Relaxed structures from a DFT study of pyridine adsorbed on bare rutile TiO2(110)

They can include metastable forms and reference structures, such as a clean host or a free molecule. Learned potentials proposed many of the starting structures, and made any amorphous part.

A slab (C5H17NO78Ti36), relaxed in r2SCAN+rVV10 with the first 54 atoms held:
137
Lattice="10.9719 0 0 3.3121 10.4601 0 0 0 31" pbc="T T F"
H 0.693 0.504 5
H 3.074 2.247 5
H 5.455 3.991 5
H 7.835 5.734 5
H 10.216 7.477 5
H 12.597 9.221 5
H 6.201 1.511 5.433
O 2.484 1.582 5.391
O 4.865 3.325 5.391
H 8.581 3.255 5.433
H 10.962 4.998 5.433
O 7.245 5.068 5.391
H 2.371 6.741 5.433
O 9.626 6.812 5.391
H 4.751 8.485 5.433
O 12.007 8.555 5.391
H 7.132 10.228 5.433
O 3.415 10.299 5.391
O 6.676 0.872 6.001
O 9.057 2.615 6.001
O 11.438 4.358 6.001
O 2.846 6.102 6.001
O 5.227 7.845 6.001
O 7.608 9.588 6.001
Ti 0 0 7.27
Ti 5.486 0 7.27
O 9.032 0.152 7.27
O 4.321 1.591 7.27
Ti 2.381 1.743 7.27
Ti 7.867 1.743 7.27
O 11.413 1.895 7.27
O 6.701 3.335 7.27
Ti 4.761 3.487 7.27
Ti 10.247 3.487 7.27
O 2.821 3.639 7.27
O 9.082 5.078 7.27
Ti 1.656 5.23 7.27
Ti 7.142 5.23 7.27
O 5.202 5.382 7.27
O 11.463 6.821 7.27
Ti 4.037 6.973 7.27
Ti 9.523 6.973 7.27
O 7.583 7.125 7.27
O 2.871 8.565 7.27
Ti 6.417 8.717 7.27
Ti 11.903 8.717 7.27
O 9.963 8.869 7.27
O 5.252 10.308 7.27
O 6.676 0.872 8.538
O 9.057 2.615 8.538
O 11.438 4.358 8.538
O 2.846 6.102 8.538
O 5.227 7.845 8.538
O 7.608 9.588 8.538
O 2.4 1.732 9.307
O 4.778 3.474 9.299
O 7.177 5.231 9.307
O 9.542 6.962 9.319
O 11.907 8.693 9.308
O 3.333 10.449 9.299
Ti 6.001 4.348 10.43
Ti 13.1 9.555 10.431
O 8.64 0.692 10.542
Ti 1.216 0.844 10.465
O 11.023 2.434 10.547
Ti 3.601 2.599 10.465
O 2.434 4.179 10.547
O 4.813 5.926 10.546
Ti 8.388 6.108 10.526
Ti 10.713 7.796 10.526
O 4.738 1.033 10.557
O 7.121 2.775 10.553
O 9.502 4.511 10.572
O 11.884 6.257 10.572
O 7.19 7.67 10.56
O 3.288 8.001 10.557
O 9.572 9.416 10.56
O 5.668 9.748 10.557
Ti 6.698 0.851 10.674
Ti 9.079 2.595 10.675
Ti 11.459 4.334 10.676
Ti 2.871 6.082 10.682
Ti 5.245 7.824 10.681
Ti 7.63 9.571 10.675
O 2.394 1.737 11.845
O 4.776 3.482 11.838
O 7.141 5.214 11.831
O 11.929 8.722 11.833
O 3.324 10.452 11.839
O 9.538 6.965 11.876
O 6.693 0.873 12.526
O 9.076 2.582 12.527
O 11.468 4.327 12.524
O 2.872 6.079 12.531
O 5.235 7.837 12.53
O 7.614 9.59 12.523
Ti 2.398 1.73 13.635
Ti 4.776 3.484 13.625
Ti 7.15 5.224 13.615
Ti 11.92 8.713 13.618
Ti 3.33 10.441 13.625
Ti 9.547 6.953 13.814
O 9.055 5.084 13.909
O 11.479 6.86 13.927
O 7.596 7.064 13.925
O 10.021 8.837 13.923
Ti 5.49 0.005 13.978
O 9.084 0.104 13.974
O 4.306 1.621 13.963
Ti 7.88 1.735 14.012
O 11.46 1.842 13.971
O 6.68 3.361 13.967
Ti 10.277 3.454 13.98
O 2.864 3.583 13.976
Ti 1.678 5.215 14.006
O 5.241 5.329 13.963
Ti 4.05 6.964 14.012
O 2.863 8.595 13.958
Ti 6.431 8.702 14.003
O 5.241 10.339 13.966
O 6.694 0.842 15.075
O 9.067 2.626 15.076
O 11.428 4.365 15.065
O 2.858 6.091 15.08
O 5.245 7.834 15.079
O 7.642 9.563 15.064
N 9.5 6.955 16.084
H 9.001 4.95 16.193
H 9.997 8.96 16.21
C 9.167 5.85 16.77
C 9.741 8.078 16.78
C 9.051 5.831 18.148
C 9.65 8.136 18.16
H 8.777 4.908 18.641
H 9.848 9.074 18.662
C 9.293 6.995 18.861
H 9.205 7.013 19.941

A slab (C5H17NO78Ti36), relaxed in r2SCAN+rVV10 with the first 54 atoms held:
137
Lattice="10.9719 0 0 3.3121 10.4601 0 0 0 31" pbc="T T F"
H 0.693 0.504 5
H 3.074 2.247 5
H 5.455 3.991 5
H 7.835 5.734 5
H 10.216 7.477 5
H 12.597 9.221 5
H 6.201 1.511 5.433
O 2.484 1.582 5.391
O 4.865 3.325 5.391
H 8.581 3.255 5.433
H 10.962 4.998 5.433
O 7.245 5.068 5.391
H 2.371 6.741 5.433
O 9.626 6.812 5.391
H 4.751 8.485 5.433
O 12.007 8.555 5.391
H 7.132 10.228 5.433
O 3.415 10.299 5.391
O 6.676 0.872 6.001
O 9.057 2.615 6.001
O 11.438 4.358 6.001
O 2.846 6.102 6.001
O 5.227 7.845 6.001
O 7.608 9.588 6.001
Ti 0 0 7.27
Ti 5.486 0 7.27
O 9.032 0.152 7.27
O 4.321 1.591 7.27
Ti 2.381 1.743 7.27
Ti 7.867 1.743 7.27
O 11.413 1.895 7.27
O 6.701 3.335 7.27
Ti 4.761 3.487 7.27
Ti 10.247 3.487 7.27
O 2.821 3.639 7.27
O 9.082 5.078 7.27
Ti 1.656 5.23 7.27
Ti 7.142 5.23 7.27
O 5.202 5.382 7.27
O 11.463 6.821 7.27
Ti 4.037 6.973 7.27
Ti 9.523 6.973 7.27
O 7.583 7.125 7.27
O 2.871 8.565 7.27
Ti 6.417 8.717 7.27
Ti 11.903 8.717 7.27
O 9.963 8.869 7.27
O 5.252 10.308 7.27
O 6.676 0.872 8.538
O 9.057 2.615 8.538
O 11.438 4.358 8.538
O 2.846 6.102 8.538
O 5.227 7.845 8.538
O 7.608 9.588 8.538
O 2.408 1.734 9.315
O 4.777 3.469 9.315
O 7.16 5.212 9.307
O 9.545 6.958 9.305
O 11.926 8.702 9.305
O 3.339 10.449 9.307
O 8.647 0.692 10.542
Ti 1.235 0.845 10.474
O 11.023 2.436 10.549
Ti 3.609 2.582 10.493
Ti 5.981 4.32 10.474
O 4.815 5.924 10.549
Ti 8.365 6.065 10.462
O 7.194 7.663 10.542
Ti 10.752 7.81 10.466
O 9.577 9.407 10.542
Ti 13.136 9.558 10.462
O 4.741 1.029 10.575
O 7.119 2.771 10.565
O 2.433 4.18 10.553
O 9.5 4.515 10.564
O 11.882 6.26 10.565
O 3.292 8.004 10.565
O 5.674 9.747 10.565
Ti 6.709 0.839 10.677
Ti 9.086 2.585 10.682
Ti 11.468 4.327 10.687
Ti 2.877 6.07 10.687
Ti 5.256 7.815 10.682
Ti 7.639 9.555 10.677
O 7.155 5.226 11.843
O 9.536 6.966 11.841
O 11.919 8.712 11.842
O 3.325 10.456 11.843
O 2.382 1.741 11.86
O 4.775 3.493 11.861
O 6.717 0.839 12.52
O 9.076 2.589 12.528
O 11.462 4.335 12.528
O 2.871 6.078 12.527
O 5.256 7.826 12.527
O 7.637 9.547 12.52
Ti 7.156 5.218 13.637
Ti 9.545 6.95 13.635
Ti 11.93 8.698 13.635
Ti 3.331 10.451 13.637
Ti 2.408 1.726 13.671
Ti 4.782 3.464 13.672
O 4.325 1.597 13.873
O 9.069 5.099 13.949
O 11.455 6.844 13.949
O 2.866 8.591 13.949
O 9.082 0.092 13.974
Ti 7.89 1.726 14.01
O 11.457 1.836 13.976
O 6.698 3.36 13.959
Ti 10.264 3.469 14.006
O 2.874 3.579 13.982
Ti 1.677 5.214 14.02
O 5.256 5.33 13.976
Ti 4.061 6.961 14.005
O 7.636 7.068 13.974
Ti 6.439 8.698 14.011
O 10.017 8.807 13.964
O 5.24 10.327 13.96
Ti 8.831 10.428 13.979
O 6.685 0.856 15.066
O 9.073 2.599 15.079
O 11.436 4.357 15.066
O 2.86 6.112 15.065
O 5.249 7.833 15.079
O 7.632 9.584 15.066
H 4.831 0.899 16.733
C 4.2 1.768 16.85
H 2.353 0.657 16.878
C 2.818 1.636 16.922
C 4.752 3.042 16.917
H 5.826 3.183 16.868
C 2.053 2.785 17.123
C 3.895 4.124 17.117
H 0.972 2.721 17.201
N 2.573 4.006 17.238
H 4.289 5.134 17.191
